Orthorhombic Nb3W6Ta2Mo from first principles

This crystal was modelled from NbW2Mo (Immm; itself a constructed crystal) by replacing 66.7% of the Mo by Ta in an ordered pattern.

How was it computed?
r2SCAN: meta-GGA DFT, gave the structure
HSE06: hybrid DFT, relaxed for itself
PBEsol: plane-wave DFT, relaxed for itself

Computing times, on virtual CPUs of a shared AMD EPYC server
Method | k-points | One run
r2SCAN | 8×8×8 | 94 s on 2 CPUs
PBEsol | 8×8×8 | 1.9 min on 1 CPU
HSE06 | 8×8×8 | 88 s on 16 CPUs
HISS | 8×8×8 | 1.8 min on 16 CPUs
One run is the wall time to compute the 12-atom cell from scratch, at fixed geometry with those k-points, plus any analysis of its bands, orbitals and charges, which differs between methods.

HSE06 tends to make a metal's bands too wide and its moments too large, so a GGA is often nearer to measurement. The density of states is a broadened average over interpolated bands, and can be 20% or more from the value at the Fermi level itself.

Where are the atoms?
{"space_group": "Immm (No. 71)", "abc_angstrom": [4.544, 9.092, 9.631], "angles": [90, 90, 90], "sites": [["Nb", "4i", 0, 0, 0.3364], ["Nb", "2a", 0, 0, 0], ["Mo", "2d", 0, 0.5, 0], ["Ta", "4j", 0.5, 0, 0.1665], ["W", "8l", 0, 0.2511, 0.166], ["W", "4h", 0, 0.2494, 0.5]]}

What is known of its stability?
At 0 K, PBEsol finds no imaginary vibration at the zone centre. Its r2SCAN energy of mixing from NbW2Mo and NbW2Ta in the Immm structure is −6 meV/atom.

What does the calculation predict?
Formation energy (eV/atom): r2SCAN gives −0.067, HSE06 gives −0.067, PBEsol gives −0.076
Volume per atom (Å³): r2SCAN gives 16.58, HSE06 gives 16.45, PBEsol gives 16.29
Bulk modulus (GPa): r2SCAN gives 259, PBEsol gives 265
Density of states within 0.4 eV of E_F (states/eV per atom): r2SCAN gives 0.58, HSE06 gives 0.51, PBEsol gives 0.57
Shear modulus (GPa): r2SCAN gives 94, PBEsol gives 104

It has no band gap in r2SCAN, and the states at the Fermi level are mainly W d and Nb d. It has none in HSE06 or HISS either.